Relaxed structures from a DFT study of I in place of one Ni atom 4.0 Å below the Ni/Si-terminated NiSi(111) surface; axes b < a < c

They can include metastable forms, forms that only their symmetry keeps from distorting, and reference structures, such as a clean host or a free molecule. Many lattices were held, and may come from another functional. Learned potentials proposed many of the starting structures, and made any amorphous part.

A slab (1 I, 35 Ni and 40 Si atoms), relaxed in rev-vdW-DF2 with the first 26 atoms held:
76
Lattice="10.154 0 0 -0.47 7.5943 0 0 0 24.3" pbc="T T F"
Si 8.977 0.833 5.5
Si 3.665 4.63 5.5
Ni 1.128 0.699 5.714
Ni 5.97 4.496 5.714
Si 5.958 2.223 5.849
Si 0.646 6.02 5.849
Si 3.379 1.497 5.925
Si 8.221 5.294 5.925
Ni 8.209 3.022 6.06
Ni 2.897 6.819 6.06
Si 0.36 2.887 6.274
Si 5.202 6.684 6.274
Ni 7.278 0.711 7.01
Ni 1.966 4.508 7.01
Ni 4.285 3.147 7.279
Ni 9.127 6.944 7.279
Si 1.049 0.97 8.015
Si 5.891 4.768 8.015
Ni 3.354 0.836 8.229
Ni 8.196 4.633 8.229
Si 5.605 1.635 8.44
Si 8.184 2.361 8.365
Si 0.293 5.432 8.44
Si 2.872 6.158 8.365
Ni 0.281 3.159 8.575
Ni 5.123 6.956 8.575
Si 2.587 3.024 8.771
Si 7.428 6.812 8.778
Ni 9.499 0.856 9.543
Ni 4.193 4.65 9.558
Ni 6.486 3.292 9.806
Ni 1.185 7.094 9.797
Si 3.252 1.141 10.517
Si 8.078 4.92 10.535
Ni 0.249 4.796 10.746
Ni 5.565 1.004 10.754
Si 7.813 1.79 10.948
Si 0.219 2.527 10.882
Si 2.502 5.577 10.943
Si 5.074 6.318 10.895
Ni 2.472 3.304 11.086
Ni 7.32 7.101 11.091
Si 4.79 3.181 11.342
Si 9.633 6.972 11.301
Ni 1.546 1.005 12.027
Ni 6.381 4.797 12.067
Ni 8.685 3.456 12.305
Ni 3.385 7.26 12.275
Si 5.437 1.303 13.077
Si 0.133 5.081 13.057
Ni 7.752 1.144 13.213
Ni 2.439 4.937 13.231
Si 10.01 1.923 13.429
Si 2.413 2.676 13.403
Si 7.236 6.482 13.406
Si 4.682 5.742 13.472
Ni 9.511 7.253 13.592
Ni 4.707 3.469 13.661
Si 1.687 7.121 13.785
Si 7.016 3.301 13.957
Ni 8.549 4.979 14.541
Ni 3.723 1.192 14.565
Ni 0.696 3.594 14.813
Ni 5.511 7.423 14.838
Si 7.693 1.116 15.605
Si 2.188 5.195 15.619
Ni 9.978 1.321 15.674
Ni 4.596 5.214 15.724
Si 1.97 2.074 16.03
Si 4.167 3.067 15.952
Si 8.814 3.266 16.015
Si 6.859 5.852 15.96
Si 9.331 6.676 15.954
Ni 1.375 7.387 15.984
Si 3.632 7.201 16.274
I 8.368 3.792 18.429

A slab (1 I, 35 Ni and 40 Si atoms), relaxed in rev-vdW-DF2 with the first 26 atoms held:
76
Lattice="10.154 0 0 -0.47 7.5943 0 0 0 24.3" pbc="T T F"
Si 8.977 0.833 5.5
Si 3.665 4.63 5.5
Ni 1.128 0.699 5.714
Ni 5.97 4.496 5.714
Si 5.958 2.223 5.849
Si 0.646 6.02 5.849
Si 3.379 1.497 5.925
Si 8.221 5.294 5.925
Ni 8.209 3.022 6.06
Ni 2.897 6.819 6.06
Si 0.36 2.887 6.274
Si 5.202 6.684 6.274
Ni 7.278 0.711 7.01
Ni 1.966 4.508 7.01
Ni 4.285 3.147 7.279
Ni 9.127 6.944 7.279
Si 1.049 0.97 8.015
Si 5.891 4.768 8.015
Ni 3.354 0.836 8.229
Ni 8.196 4.633 8.229
Si 5.605 1.635 8.44
Si 8.184 2.361 8.365
Si 0.293 5.432 8.44
Si 2.872 6.158 8.365
Ni 0.281 3.159 8.575
Ni 5.123 6.956 8.575
Si 2.586 3.026 8.77
Si 7.431 6.816 8.777
Ni 9.501 0.858 9.553
Ni 4.194 4.654 9.559
Ni 6.496 3.289 9.807
Ni 1.193 7.092 9.804
Si 3.255 1.145 10.515
Si 8.098 4.916 10.52
Ni 5.565 1.009 10.738
Ni 0.257 4.804 10.761
Si 0.227 2.53 10.876
Si 5.077 6.332 10.876
Si 7.807 1.778 10.991
Si 2.507 5.58 10.973
Ni 2.48 3.31 11.085
Ni 7.336 7.094 11.092
Si 4.789 3.176 11.344
Si 9.644 6.971 11.31
Ni 1.555 1.013 12.025
Ni 6.385 4.792 12.019
Ni 8.699 3.46 12.304
Ni 3.395 7.275 12.28
Si 5.476 1.317 13.056
Si 0.16 5.093 13.085
Ni 7.793 1.171 13.329
Ni 2.471 4.946 13.283
Si -0.095 1.939 13.421
Si 2.429 2.679 13.401
Si 4.701 5.721 13.396
Si 7.266 6.448 13.395
Ni 9.5 7.271 13.602
Ni 4.731 3.453 13.69
Si 1.693 7.149 13.806
Si 6.999 3.367 13.864
Ni 3.759 1.208 14.55
Ni 8.592 4.988 14.628
Ni 5.522 7.397 14.71
Ni 0.728 3.588 14.825
Ni 4.568 5.219 15.64
Si 7.882 0.665 15.706
Ni -0.071 1.269 15.704
Si 8.701 3.024 15.705
Si 2.193 5.216 15.66
Si 9.599 6.583 15.928
Si 4.268 3.053 16.017
Si 6.792 5.783 15.953
Ni 1.524 7.448 16.029
Si 2.062 2.135 16.058
Si 3.758 7.239 16.225
I 5.739 2.249 17.972

A slab (1 I, 35 Ni and 40 Si atoms), relaxed in rev-vdW-DF2 with the first 26 atoms held:
76
Lattice="10.154 0 0 -0.47 7.5943 0 0 0 24.3" pbc="T T F"
Si 8.977 0.833 5.5
Si 3.665 4.63 5.5
Ni 1.128 0.699 5.714
Ni 5.97 4.496 5.714
Si 5.958 2.223 5.849
Si 0.646 6.02 5.849
Si 3.379 1.497 5.925
Si 8.221 5.294 5.925
Ni 8.209 3.022 6.06
Ni 2.897 6.819 6.06
Si 0.36 2.887 6.274
Si 5.202 6.684 6.274
Ni 7.278 0.711 7.01
Ni 1.966 4.508 7.01
Ni 4.285 3.147 7.279
Ni 9.127 6.944 7.279
Si 1.049 0.97 8.015
Si 5.891 4.768 8.015
Ni 3.354 0.836 8.229
Ni 8.196 4.633 8.229
Si 5.605 1.635 8.44
Si 8.184 2.361 8.365
Si 0.293 5.432 8.44
Si 2.872 6.158 8.365
Ni 0.281 3.159 8.575
Ni 5.123 6.956 8.575
Si 2.588 3.024 8.774
Si 7.426 6.814 8.77
Ni 9.505 0.853 9.545
Ni 4.195 4.655 9.559
Ni 6.495 3.292 9.802
Ni 1.191 7.094 9.806
Si 3.242 1.133 10.532
Si 8.095 4.919 10.516
Ni 5.559 1.002 10.748
Ni 0.264 4.8 10.758
Si 7.815 1.776 10.945
Si 0.223 2.52 10.894
Si 5.062 6.329 10.894
Si 2.514 5.588 10.97
Ni 2.469 3.309 11.089
Ni 7.325 7.095 11.077
Si 4.785 3.167 11.316
Si 9.639 6.968 11.303
Ni 6.372 4.787 12.021
Ni 1.549 1.02 12.07
Ni 8.687 3.454 12.279
Ni 3.385 7.262 12.318
Si 5.499 1.291 13.069
Si 0.16 5.084 13.073
Ni 7.809 1.143 13.229
Ni 2.443 4.97 13.283
Si 2.449 2.679 13.396
Si 7.307 6.399 13.356
Si -0.112 1.992 13.494
Si 4.713 5.755 13.479
Ni 4.687 3.47 13.614
Ni 9.489 7.288 13.592
Si 7.001 3.283 13.837
Si 1.682 7.177 13.886
Ni 3.811 1.2 14.582
Ni 8.653 4.904 14.577
Ni 5.725 7.429 14.784
Ni 0.811 3.586 14.91
Si 8.511 0.635 15.413
Si 2.403 5.171 15.646
Ni 4.765 5.159 15.692
Si -0.357 6.49 15.796
Si 9.006 2.933 15.949
Si 2.374 2.356 16.048
Si 4.795 2.867 15.983
Ni 6.873 3.747 16.03
Si 7.027 5.958 16.018
Si 3.953 7.2 16.202
Ni 1.7 7.423 16.161
I 1.62 1.224 18.313

A slab (1 I, 35 Ni and 40 Si atoms), relaxed in rev-vdW-DF2 with the first 26 atoms held:
76
Lattice="10.154 0 0 -0.47 7.5943 0 0 0 24.3" pbc="T T F"
Si 8.977 0.833 5.5
Si 3.665 4.63 5.5
Ni 1.128 0.699 5.714
Ni 5.97 4.496 5.714
Si 5.958 2.223 5.849
Si 0.646 6.02 5.849
Si 3.379 1.497 5.925
Si 8.221 5.294 5.925
Ni 8.209 3.022 6.06
Ni 2.897 6.819 6.06
Si 0.36 2.887 6.274
Si 5.202 6.684 6.274
Ni 7.278 0.711 7.01
Ni 1.966 4.508 7.01
Ni 4.285 3.147 7.279
Ni 9.127 6.944 7.279
Si 1.049 0.97 8.015
Si 5.891 4.768 8.015
Ni 3.354 0.836 8.229
Ni 8.196 4.633 8.229
Si 5.605 1.635 8.44
Si 8.184 2.361 8.365
Si 0.293 5.432 8.44
Si 2.872 6.158 8.365
Ni 0.281 3.159 8.575
Ni 5.123 6.956 8.575
Si 2.582 3.021 8.771
Si 7.43 6.82 8.773
Ni 4.196 4.644 9.541
Ni 9.502 0.859 9.561
Ni 6.507 3.293 9.808
Ni 1.166 7.096 9.806
Si 3.215 1.14 10.524
Si 8.1 4.93 10.524
Ni 5.546 1.003 10.711
Ni 0.256 4.797 10.759
Si 0.2 2.518 10.934
Si 2.511 5.576 10.904
Si 5.072 6.323 10.864
Si 7.8 1.769 11
Ni 2.457 3.294 11.091
Ni 7.309 7.104 11.089
Si 4.786 3.176 11.302
Si 9.625 6.991 11.351
Ni 6.386 4.817 12.032
Ni 1.521 1.023 12.071
Ni 3.387 7.256 12.245
Ni 8.686 3.451 12.304
Si 5.457 1.296 13.014
Si 0.12 5.075 13.067
Ni 2.412 4.933 13.158
Ni 7.773 1.171 13.384
Si 4.649 5.698 13.403
Si 7.298 6.511 13.385
Si 2.354 2.685 13.455
Ni 4.659 3.45 13.587
Si 9.964 1.932 13.652
Ni 9.553 7.241 13.658
Si 6.979 3.358 13.797
Si 1.704 7.124 13.768
Ni 3.743 1.187 14.518
Ni 8.55 4.988 14.526
Ni 5.48 7.364 14.711
Ni 0.693 3.644 14.937
Si 2.363 5.164 15.506
Si 6.965 1.478 15.68
Ni 4.642 5.162 15.698
Si 6.828 5.889 15.879
Si 2.071 2.087 16.049
Si 4.462 2.95 15.997
Ni 6.718 3.648 16.026
Ni 1.561 7.403 15.954
Si -0.057 5.843 16.08
Si 3.78 7.216 16.283
Si 9.041 3.756 16.536
I 8.32 0.093 17.643

A slab (1 I, 35 Ni and 40 Si atoms), relaxed in rev-vdW-DF2 with the first 26 atoms held:
76
Lattice="10.154 0 0 -0.47 7.5943 0 0 0 24.3" pbc="T T F"
Si 8.977 0.833 5.5
Si 3.665 4.63 5.5
Ni 1.128 0.699 5.714
Ni 5.97 4.496 5.714
Si 5.958 2.223 5.849
Si 0.646 6.02 5.849
Si 3.379 1.497 5.925
Si 8.221 5.294 5.925
Ni 8.209 3.022 6.06
Ni 2.897 6.819 6.06
Si 0.36 2.887 6.274
Si 5.202 6.684 6.274
Ni 7.278 0.711 7.01
Ni 1.966 4.508 7.01
Ni 4.285 3.147 7.279
Ni 9.127 6.944 7.279
Si 1.049 0.97 8.015
Si 5.891 4.768 8.015
Ni 3.354 0.836 8.229
Ni 8.196 4.633 8.229
Si 5.605 1.635 8.44
Si 8.184 2.361 8.365
Si 0.293 5.432 8.44
Si 2.872 6.158 8.365
Ni 0.281 3.159 8.575
Ni 5.123 6.956 8.575
Si 2.586 3.022 8.774
Si 7.426 6.821 8.782
Ni 9.499 0.854 9.548
Ni 4.195 4.646 9.553
Ni 6.492 3.294 9.802
Ni 1.182 7.095 9.8
Si 3.249 1.128 10.528
Si 8.081 4.937 10.518
Ni 0.252 4.804 10.731
Ni 5.564 1.008 10.781
Si 0.236 2.524 10.883
Si 2.501 5.569 10.94
Si 5.051 6.336 10.879
Si 7.814 1.783 10.958
Ni 2.474 3.295 11.094
Ni 7.32 7.099 11.116
Si 4.793 3.168 11.325
Si 9.636 6.978 11.312
Ni 6.359 4.815 12.02
Ni 1.553 1.017 12.064
Ni 8.714 3.483 12.273
Ni 3.359 7.246 12.293
Si 0.15 5.099 13.046
Ni 7.693 1.136 13.231
Si 5.308 1.266 13.157
Ni 2.453 4.912 13.219
Si 9.952 1.924 13.418
Si 2.543 2.616 13.431
Si 7.247 6.442 13.435
Si 4.691 5.77 13.451
Ni 4.701 3.487 13.618
Ni 9.488 7.254 13.597
Si 7.01 3.331 13.75
Si 1.683 7.171 13.844
Ni 8.608 4.966 14.59
Ni 0.638 3.597 14.79
Ni 5.587 7.364 14.818
Si 2.258 5.173 15.501
Si 7.471 1.413 15.588
Ni 9.835 1.409 15.673
Si 2.016 1.902 15.693
Ni 4.524 5.208 15.754
Si 4.275 2.997 15.901
Ni 6.577 3.551 15.933
Si 6.836 5.8 16.012
Si 8.993 6.868 16.032
Ni 1.189 7.273 16.032
Si 8.877 3.356 16.341
Si 0.257 5.092 16.783
I 3.905 7.444 16.962

A slab (1 I, 35 Ni and 40 Si atoms), relaxed in rev-vdW-DF2 with the first 26 atoms held:
76
Lattice="10.154 0 0 -0.47 7.5943 0 0 0 24.3" pbc="T T F"
Si 8.977 0.833 5.5
Si 3.665 4.63 5.5
Ni 1.128 0.699 5.714
Ni 5.97 4.496 5.714
Si 5.958 2.223 5.849
Si 0.646 6.02 5.849
Si 3.379 1.497 5.925
Si 8.221 5.294 5.925
Ni 8.209 3.022 6.06
Ni 2.897 6.819 6.06
Si 0.36 2.887 6.274
Si 5.202 6.684 6.274
Ni 7.278 0.711 7.01
Ni 1.966 4.508 7.01
Ni 4.285 3.147 7.279
Ni 9.127 6.944 7.279
Si 1.049 0.97 8.015
Si 5.891 4.768 8.015
Ni 3.354 0.836 8.229
Ni 8.196 4.633 8.229
Si 5.605 1.635 8.44
Si 8.184 2.361 8.365
Si 0.293 5.432 8.44
Si 2.872 6.158 8.365
Ni 0.281 3.159 8.575
Ni 5.123 6.956 8.575
Si 2.585 3.023 8.783
Si 7.423 6.816 8.766
Ni 9.5 0.851 9.537
Ni 4.189 4.648 9.554
Ni 6.481 3.294 9.8
Ni 1.2 7.096 9.809
Si 3.253 1.132 10.541
Si 8.07 4.931 10.518
Ni 0.243 4.796 10.712
Ni 5.57 1.002 10.798
Si 7.818 1.785 10.922
Si 0.235 2.52 10.876
Si 5.036 6.325 10.898
Si 2.488 5.553 10.979
Ni 2.463 3.294 11.11
Ni 7.301 7.092 11.082
Si 4.778 3.162 11.326
Si 9.631 6.971 11.276
Ni 6.35 4.805 12.023
Ni 1.553 1.038 12.077
Ni 8.71 3.468 12.259
Ni 3.349 7.239 12.303
Si 0.157 5.108 13.019
Ni 7.642 1.128 13.159
Si 5.283 1.237 13.176
Ni 2.46 4.958 13.325
Si 9.917 1.908 13.426
Si 7.236 6.44 13.399
Si 2.5 2.632 13.517
Si 4.685 5.758 13.51
Ni 9.453 7.251 13.531
Ni 4.683 3.458 13.618
Si 7.002 3.313 13.742
Si 1.636 7.177 13.814
Ni 8.602 4.961 14.531
Ni 0.615 3.619 14.74
Ni 5.665 7.356 14.857
Si 7.636 1.376 15.538
Si 2.03 5.281 15.642
Ni 9.958 1.337 15.656
Ni 4.544 5.118 15.774
Si 1.982 2.151 15.916
Si 4.639 2.867 15.855
Ni 6.793 3.575 15.94
Si 9.432 6.684 15.912
Si 6.947 5.834 15.978
Ni 1.427 7.462 16.036
Si 9.051 3.353 16.282
I 4.387 0.059 16.782
Si 2.98 3.865 17.343

A slab (1 I, 35 Ni and 40 Si atoms), relaxed in rev-vdW-DF2 with the first 26 atoms held:
76
Lattice="10.154 0 0 -0.47 7.5943 0 0 0 24.3" pbc="T T F"
Si 8.977 0.833 5.5
Si 3.665 4.63 5.5
Ni 1.128 0.699 5.714
Ni 5.97 4.496 5.714
Si 5.958 2.223 5.849
Si 0.646 6.02 5.849
Si 3.379 1.497 5.925
Si 8.221 5.294 5.925
Ni 8.209 3.022 6.06
Ni 2.897 6.819 6.06
Si 0.36 2.887 6.274
Si 5.202 6.684 6.274
Ni 7.278 0.711 7.01
Ni 1.966 4.508 7.01
Ni 4.285 3.147 7.279
Ni 9.127 6.944 7.279
Si 1.049 0.97 8.015
Si 5.891 4.768 8.015
Ni 3.354 0.836 8.229
Ni 8.196 4.633 8.229
Si 5.605 1.635 8.44
Si 8.184 2.361 8.365
Si 0.293 5.432 8.44
Si 2.872 6.158 8.365
Ni 0.281 3.159 8.575
Ni 5.123 6.956 8.575
Si 2.599 3.036 8.81
Si 7.423 6.81 8.784
Ni 9.522 0.814 9.579
Ni 4.198 4.661 9.576
Ni 6.502 3.301 9.805
Ni 1.171 7.091 9.837
Si 3.226 1.137 10.548
Si 8.08 4.991 10.468
Si 7.725 1.593 10.725
Si 0.458 2.456 10.746
Ni 5.538 0.995 10.783
Ni 0.284 4.779 10.812
Si 5.033 6.342 10.914
Si 2.515 5.599 10.987
Ni 2.535 3.32 11.186
Ni 7.32 7.032 11.202
Si 4.835 3.16 11.347
Si 9.647 6.891 11.401
Ni 1.543 0.995 12.133
Ni 6.305 4.85 12.053
Ni 3.392 7.305 12.32
I 8.481 3.101 12.707
Si 5.536 1.28 13.164
Ni 2.541 4.932 13.303
Si 0.305 5.127 13.291
Ni 7.786 0.931 13.508
Si 2.473 2.653 13.509
Ni 4.649 3.46 13.61
Si 4.67 5.85 13.565
Si 7.357 6.346 13.555
Ni 9.57 7.161 13.701
Si 0.184 1.723 13.938
Si 1.788 7.12 13.916
Si 6.571 4.189 14.449
Ni 3.855 1.169 14.655
Ni 8.761 5.049 14.966
Ni 5.696 7.409 15.029
Ni 0.868 3.616 15.073
Si 2.42 5.193 15.736
Si 7.711 1.421 15.833
Ni 4.789 5.132 15.767
Ni -0.04 1.405 16.129
Si 4.678 2.87 16.083
Ni 1.602 7.438 16.132
Si 2.26 2.127 16.185
Si 9.569 6.776 16.171
Si 6.998 5.99 16.369
Si 3.843 7.172 16.419
Ni 6.879 3.56 16.486
Si 9.168 3.409 16.599

A slab (1 I, 35 Ni and 40 Si atoms), relaxed in rev-vdW-DF2 with the first 26 atoms held:
76
Lattice="10.154 0 0 -0.47 7.5943 0 0 0 24.3" pbc="T T F"
Si 8.977 0.833 5.5
Si 3.665 4.63 5.5
Ni 1.128 0.699 5.714
Ni 5.97 4.496 5.714
Si 5.958 2.223 5.849
Si 0.646 6.02 5.849
Si 3.379 1.497 5.925
Si 8.221 5.294 5.925
Ni 8.209 3.022 6.06
Ni 2.897 6.819 6.06
Si 0.36 2.887 6.274
Si 5.202 6.684 6.274
Ni 7.278 0.711 7.01
Ni 1.966 4.508 7.01
Ni 4.285 3.147 7.279
Ni 9.127 6.944 7.279
Si 1.049 0.97 8.015
Si 5.891 4.768 8.015
Ni 3.354 0.836 8.229
Ni 8.196 4.633 8.229
Si 5.605 1.635 8.44
Si 8.184 2.361 8.365
Si 0.293 5.432 8.44
Si 2.872 6.158 8.365
Ni 0.281 3.159 8.575
Ni 5.123 6.956 8.575
Si 2.578 3.027 8.769
Si 7.437 6.821 8.787
Ni 4.188 4.65 9.545
Ni 9.518 0.844 9.563
Ni 6.519 3.285 9.839
Ni 1.182 7.088 9.815
Si 3.211 1.162 10.511
Si 8.093 4.874 10.537
Ni 5.543 1.023 10.708
Ni 0.224 4.811 10.786
Si 5.016 6.363 10.857
Si 7.857 1.771 10.98
Si 0.099 2.575 10.977
Si 2.485 5.56 10.956
Ni 2.423 3.306 11.087
Ni 7.316 7.084 11.101
Si 4.747 3.179 11.311
Si 9.624 6.947 11.324
Ni 1.517 1.023 12.027
Ni 6.283 4.875 11.96
Ni 3.322 7.268 12.257
Si 5.382 1.232 12.987
Si 0.127 5.063 13.114
Ni 7.773 1.053 13.254
Ni 2.431 4.971 13.284
Si 10.017 1.945 13.446
Si 2.42 2.682 13.415
Si 4.652 5.785 13.419
Si 7.274 6.435 13.442
Ni 4.609 3.485 13.621
Ni 9.503 7.267 13.604
I 7.222 3.375 13.79
Si 1.66 7.182 13.815
Ni 3.783 1.233 14.59
Ni 5.545 7.469 14.731
Ni 8.705 5.106 14.841
Ni 0.718 3.63 14.855
Si 2.209 5.307 15.631
Ni 4.585 5.297 15.667
Ni 10.035 1.385 15.768
Si 7.88 0.728 15.93
Si 2.108 2.207 16.041
Si 4.336 3.13 16.033
Si 9.685 6.717 16.006
Ni 1.586 7.543 16.041
Si 6.828 5.958 16.079
Ni 6.679 3.729 16.239
Si 9.001 3.327 16.356
Si 3.829 7.305 16.399
Si 5.85 1.464 16.868
